Relaxed structures: Sr2SnSe4

In Sr2SnSe4, one Se atom in 16 (4-fold site) was replaced by P, Cl or Bi. All runs used one cell of 28 atoms, in which the atoms and the lattice relaxed.

Sr2SnSe4 (Ama2), relaxed in r2SCAN:
{"group": "Ama2", "cell": {"a": 10.551, "b": 10.813, "c": 7.582}, "sites": [["Se", "4b", 0.25, 0.0619, 0.7691], ["Se", "4b", 0.25, 0.4337, 0.6909], ["Se", "8c", 0.0543, 0.2275, 0.336], ["Sn", "4b", 0.25, 0.2252, 0.5301], ["Sr", "4a", 0, 0, 0.0013], ["Sr", "4b", 0.25, 0.3077, 0.0444]]}

Sr2SnSe4 (Ama2), relaxed in PBEsol:
{"group": "Ama2", "cell": {"a": 10.439, "b": 10.582, "c": 7.476}, "sites": [["Se", "4b", 0.25, 0.0592, 0.7755], ["Se", "4b", 0.25, 0.437, 0.692], ["Se", "8c", 0.0508, 0.2256, 0.3326], ["Sn", "4b", 0.25, 0.2233, 0.5284], ["Sr", "4a", 0, 0, 0.0021], ["Sr", "4b", 0.25, 0.3053, 0.0446]]}

Sr2SnSe4 (Ama2), relaxed in r2SCAN+D3(BJ)-ATM:
{"group": "Ama2", "cell": {"a": 10.473, "b": 10.699, "c": 7.552}, "sites": [["Se", "4b", 0.25, 0.0595, 0.7687], ["Se", "4b", 0.25, 0.4344, 0.6919], ["Se", "8c", 0.0526, 0.2255, 0.3361], ["Sn", "4b", 0.25, 0.2242, 0.5295], ["Sr", "4a", 0, 0, 0.0012], ["Sr", "4b", 0.25, 0.3058, 0.0442]]}

P substituting for Se (4-fold site) in Sr2SnSe4 (Ama2), 1 in 16, spin-polarized, relaxed in r2SCAN:
28
Lattice="0 -0.1141 -7.5161 -10.6395 0 0 0 10.7735 0.1629" pbc="T T T"
Se -4.732 7.742 -6.204
Se -0.588 7.742 -6.204
Se -10.044 2.871 -6.105
Se -5.915 2.871 -6.105
Se -7.98 10.098 -5.83
Se -2.66 0.598 -5.72
Se -7.98 6.017 -5.191
Se -2.66 4.6 -5.074
Sn -7.98 8.262 -3.997
Sr -2.66 8.587 -3.992
Sr -7.98 1.924 -3.938
Sn -2.66 2.339 -3.874
Sr -10.605 5.306 -3.734
Sr -5.355 5.306 -3.734
Se -10.051 8.295 -2.532
Se -5.908 8.295 -2.532
Se -4.73 2.401 -2.396
Se -0.59 2.401 -2.396
Se -2.66 6.029 -1.955
Se -7.98 4.627 -1.95
Se -2.66 10.046 -1.359
P -7.98 0.626 -1.159
Sr -7.98 7.503 -0.337
Sr -2.66 3.371 -0.225
Sn -7.98 2.879 -0.088
Sn -2.66 7.801 -0.144
Sr -5.221 0.085 -0.016
Sr -0.098 0.085 -0.016

P substituting for Se (4-fold site) in Sr2SnSe4 (Ama2), 1 in 16, spin-polarized, relaxed in PBEsol:
28
Lattice="0 -0.1133 -7.3951 -10.5474 0 0 0 10.5577 0.1623" pbc="T T T"
Se -4.727 7.565 -6.081
Se -0.546 7.565 -6.081
Se -9.986 2.819 -5.951
Se -5.835 2.819 -5.951
Se -7.911 9.922 -5.95
Se -2.637 0.56 -5.673
Se -7.911 5.864 -5.099
Se -2.637 4.549 -4.994
Sn -7.911 8.144 -3.932
Sr -2.637 8.393 -3.935
Sr -7.911 1.865 -3.838
Sn -2.637 2.276 -3.797
Sr -10.513 5.209 -3.67
Sr -5.308 5.209 -3.67
Se -10.001 8.169 -2.456
Se -5.82 8.169 -2.456
Se -4.727 2.344 -2.33
Se -0.547 2.344 -2.33
Se -7.911 4.552 -1.964
Se -2.637 5.873 -1.972
Se -2.637 9.873 -1.353
P -7.911 0.586 -1.084
Sr -7.911 7.339 -0.341
Sr -2.637 3.281 -0.214
Sn -7.911 2.854 -0.05
Sn -2.637 7.619 -0.132
Sr -5.164 0.073 -0.039
Sr -0.109 0.073 -0.039

P substituting for Se (4-fold site) in Sr2SnSe4 (Ama2), 1 in 16, spin-polarized, relaxed in r2SCAN+D3(BJ)-ATM:
28
Lattice="0 -0.1059 -7.4882 -10.5511 0 0 0 10.6656 0.1522" pbc="T T T"
Se -4.714 7.647 -6.192
Se -0.561 7.647 -6.192
Se -9.98 2.868 -6.093
Se -5.847 2.868 -6.093
Se -7.913 10.024 -5.804
Se -2.638 0.572 -5.7
Se -7.913 5.962 -5.178
Se -2.638 4.567 -5.067
Sn -7.913 8.201 -3.977
Sr -2.638 8.485 -3.987
Sr -7.913 1.92 -3.927
Sn -2.638 2.311 -3.861
Sr -10.516 5.259 -3.717
Sr -5.31 5.259 -3.717
Se -9.988 8.246 -2.524
Se -5.839 8.246 -2.524
Se -4.712 2.361 -2.395
Se -0.564 2.361 -2.395
Se -2.638 5.944 -1.954
Se -7.913 4.611 -1.941
Se -2.638 9.948 -1.371
P -7.913 0.612 -1.171
Sr -7.913 7.446 -0.336
Sr -2.638 3.315 -0.225
Sn -7.913 2.858 -0.093
Sn -2.638 7.71 -0.148
Sr -5.181 0.076 -0.017
Sr -0.095 0.076 -0.017

Cl substituting for Se (4-fold site) in Sr2SnSe4 (Ama2), 1 in 16, relaxed in r2SCAN:
28
Lattice="0 -0.0556 -7.5482 -10.4418 0 0 0 10.9337 0.079" pbc="T T T"
Sn -7.831 3.884 -7.162
Se -9.916 2.745 -6.254
Se -5.746 2.745 -6.254
Se -4.671 7.917 -6.272
Se -0.549 7.917 -6.272
Se -2.61 0.64 -5.817
Se -7.831 10.23 -5.784
Se -7.831 5.978 -5.362
Se -2.61 4.673 -5.142
Sr -2.61 8.807 -4.071
Sr -7.831 1.915 -4.001
Sn -2.61 2.386 -3.972
Sn -7.831 8.389 -4.018
Sr -5.211 5.428 -3.724
Sr -0.01 5.428 -3.724
Se -4.664 2.447 -2.468
Se -0.556 2.447 -2.468
Se -9.919 8.442 -2.528
Se -5.744 8.442 -2.528
Se -7.831 4.757 -2.043
Se -2.61 6.102 -1.959
Cl -7.831 0.57 -1.515
Se -2.61 10.174 -1.398
Sr -7.831 7.663 -0.362
Sr -2.61 3.348 -0.255
Sn -2.61 7.916 -0.191
Sr -10.378 0.017 -0.141
Sr -5.284 0.017 -0.141

Cl substituting for Se (4-fold site) in Sr2SnSe4 (Ama2), 1 in 16, relaxed in PBEsol:
28
Lattice="0 -0.057 -7.4437 -10.3438 0 0 0 10.7079 0.0816" pbc="T T T"
Sn -7.758 3.748 -7.1
Se -9.868 2.683 -6.145
Se -5.648 2.683 -6.145
Se -4.661 7.734 -6.149
Se -0.511 7.734 -6.149
Se -2.586 0.597 -5.796
Se -7.758 10.03 -5.727
Se -7.758 5.812 -5.27
Se -2.586 4.621 -5.094
Sr -7.758 1.898 -3.953
Sr -2.586 8.607 -4.004
Sn -2.586 2.324 -3.925
Sn -7.758 8.214 -3.933
Sr -5.157 5.322 -3.688
Sr -0.014 5.322 -3.688
Se -4.648 2.396 -2.423
Se -0.523 2.396 -2.423
Se -9.859 8.296 -2.447
Se -5.657 8.296 -2.447
Se -7.758 4.676 -2.068
Se -2.586 5.957 -1.986
Cl -7.758 0.638 -1.455
Se -2.586 9.998 -1.372
Sr -2.586 3.259 -0.264
Sr -7.758 7.495 -0.342
Sn -2.586 7.728 -0.17
Sr -10.273 0.003 -0.144
Sr -5.242 0.003 -0.144

Cl substituting for Se (4-fold site) in Sr2SnSe4 (Ama2), 1 in 16, relaxed in r2SCAN+D3(BJ)-ATM:
28
Lattice="0 -0.0603 -7.5164 -10.3811 0 0 0 10.8193 0.0863" pbc="T T T"
Sn -7.786 3.832 -7.142
Se -9.876 2.724 -6.226
Se -5.696 2.724 -6.226
Se -4.66 7.805 -6.234
Se -0.531 7.805 -6.234
Se -2.595 0.605 -5.794
Se -7.786 10.135 -5.752
Se -7.786 5.907 -5.333
Se -2.595 4.631 -5.131
Sr -7.786 1.909 -3.982
Sn -2.595 2.35 -3.955
Sn -7.786 8.307 -3.984
Sr -2.595 8.695 -4.042
Sr -5.178 5.373 -3.714
Sr -0.012 5.373 -3.714
Se -4.652 2.407 -2.46
Se -0.539 2.407 -2.46
Se -9.877 8.38 -2.504
Se -5.695 8.38 -2.504
Se -7.786 4.724 -2.042
Se -2.595 6.018 -1.95
Cl -7.786 0.587 -1.494
Se -2.595 10.073 -1.387
Sr -7.786 7.589 -0.354
Sr -2.595 3.296 -0.256
Sn -2.595 7.819 -0.178
Sr -10.318 0.012 -0.137
Sr -5.254 0.012 -0.137

Bi substituting for Se (4-fold site) in Sr2SnSe4 (Ama2), 1 in 16, spin-polarized, relaxed in r2SCAN:
28
Lattice="-0.093 -0.0435 -7.7275 -10.4345 0.006 -0.1284 -0.0055 10.9069 0.0612" pbc="T T T"
Sr -5.195 -0.001 -7.091
Se -9.994 2.858 -6.86
Se -5.905 3.03 -6.456
Se -0.728 7.968 -6.458
Se -4.793 7.849 -6.395
Se -8.054 10.203 -6.038
Se -2.52 0.623 -5.762
Se -8.092 6.124 -5.482
Se -2.534 4.73 -5.295
Sr -8.222 2.237 -4.486
Sn -7.976 8.374 -4.266
Sn -2.584 2.494 -4.058
Sr -5.356 5.364 -4.081
Sr -2.706 8.749 -4.084
Sr -0.078 5.522 -3.533
Se -5.847 8.292 -2.884
Se -0.531 2.498 -2.559
Se -4.628 2.556 -2.577
Se -9.932 8.466 -2.625
Se -7.81 4.851 -2.111
Se -2.755 6.145 -1.985
Bi -7.19 0.372 -1.932
Se -2.836 10.218 -1.386
Sn -7.725 2.845 -0.508
Sr -7.729 7.58 -0.439
Sr -2.612 3.407 -0.278
Sn -2.683 7.953 -0.199
Sr -0.075 10.88 -0.065

Bi substituting for Se (4-fold site) in Sr2SnSe4 (Ama2), 1 in 16, spin-polarized, relaxed in PBEsol:
28
Lattice="-0.0995 -0.0415 -7.6027 -10.3072 0.0168 -0.1368 -0.0169 10.6673 0.0589" pbc="T T T"
Sr -5.114 -0.001 -6.915
Se -9.914 2.88 -6.697
Se -0.665 7.763 -6.372
Se -5.8 2.998 -6.332
Se -4.753 7.663 -6.226
Se -7.983 10.03 -6.059
Se -2.435 0.583 -5.711
Se -7.994 5.965 -5.42
Se -2.515 4.667 -5.22
Sr -8.104 2.227 -4.393
Sn -7.915 8.239 -4.226
Sn -2.557 2.423 -3.975
Sr -5.299 5.265 -4.016
Sr -2.621 8.535 -4.026
Sr -0.085 5.39 -3.499
Se -5.781 8.182 -2.822
Se -9.891 8.317 -2.586
Se -4.668 2.4 -2.535
Se -0.508 2.443 -2.445
Se -7.729 4.771 -2.133
Se -2.766 5.965 -2.005
Bi -6.989 0.315 -1.918
Se -2.849 10.027 -1.378
Sn -7.646 2.782 -0.492
Sr -7.713 7.43 -0.454
Sr -2.643 3.295 -0.261
Sr -0.064 0.018 -0.187
Sn -2.657 7.757 -0.193

Bi substituting for Se (4-fold site) in Sr2SnSe4 (Ama2), 1 in 16, spin-polarized, relaxed in r2SCAN+D3(BJ)-ATM:
28
Lattice="-0.0839 -0.0446 -7.6988 -10.3311 0.007 -0.117 -0.0067 10.799 0.0632" pbc="T T T"
Sr -5.14 -0.007 -7.043
Se -9.894 2.868 -6.804
Se -0.689 7.867 -6.453
Se -5.801 3.02 -6.438
Se -4.756 7.751 -6.365
Se -7.988 10.134 -5.989
Se -2.467 0.591 -5.738
Se -8.016 6.047 -5.459
Se -2.489 4.69 -5.281
Sr -8.101 2.244 -4.449
Sn -7.903 8.293 -4.241
Sr -5.288 5.322 -4.061
Sr -2.647 8.646 -4.068
Sn -2.552 2.458 -4.041
Sr -0.071 5.453 -3.498
Se -5.776 8.23 -2.864
Se -4.614 2.504 -2.587
Se -9.864 8.398 -2.611
Se -0.51 2.451 -2.53
Se -7.717 4.824 -2.087
Se -2.745 6.057 -1.975
Bi -7.122 0.346 -1.917
Se -2.829 10.129 -1.389
Sn -7.648 2.82 -0.491
Sr -7.665 7.526 -0.42
Sr -2.614 3.351 -0.27
Sn -2.663 7.869 -0.201
Sr -0.073 10.79 -0.08
